Relaxed point defects in Sm2FeIr3 (R-3m)

Each is one defect in a periodic cell, named by the atoms that it adds and removes. Nearby atoms may have rearranged, and its site needn't be the most stable one. Unless it was free, the lattice is the bulk crystal's, which may come from another functional.

One Fe vacancy (Fe7Ir24Sm16, net moment 2.9 μB), relaxed in r2SCAN:
47
Lattice="5.5261 -3.1871 -8.126 0 6.3742 16.2521 0 -6.4105 8.1403" pbc="T T T"
Ir 4.19 -2.412 -6.014
Fe 2.763 -1.594 -4.063
Ir 4.148 -5.596 -2.006
Ir 2.76 -3.192 -2.012
Ir 4.136 -0.793 -2.011
Fe 2.763 -4.799 0.007
Sm 2.723 -1.575 0.501
Ir 4.144 -4.001 2.039
Ir 0 -1.554 2.111
Ir 1.336 0.775 2.113
Sm 2.76 -1.613 3.584
Fe 0 -3.205 4.07
Fe 2.763 1.594 4.063
Sm 2.76 -4.798 4.557
Sm 0 -0.003 4.655
Ir 1.378 -2.409 6.12
Ir 4.144 -2.409 6.101
Ir 2.766 -0.005 6.114
Ir 1.39 2.394 6.115
Sm 2.723 -4.836 7.639
Sm 0 -0.011 7.685
Fe 2.763 -1.612 8.133
Fe 0 3.187 8.126
Sm 0 -3.244 8.636
Sm 2.803 1.612 8.627
Ir 4.148 -0.814 10.146
Ir 4.136 -5.617 10.152
Ir 2.76 -3.219 10.152
Ir 1.382 -0.814 10.165
Ir 0 1.584 10.16
Sm 0 -3.218 11.722
Sm 2.766 1.574 11.71
Fe 0 -0.018 12.196
Sm 2.766 -1.611 12.683
Sm 0 3.182 12.67
Ir 4.19 -3.999 14.154
Ir 0 -1.62 14.233
Ir 1.382 0.778 14.227
Sm 2.803 -1.649 15.765
Sm 0 3.208 15.756
Sm 0 -0.025 16.708
Ir 1.39 -2.43 18.278
Ir 2.766 -0.032 18.278
Ir 1.378 2.373 18.272
Sm 0 -0.033 19.738
Ir 1.336 -0.812 22.28
Ir 0 1.518 22.282
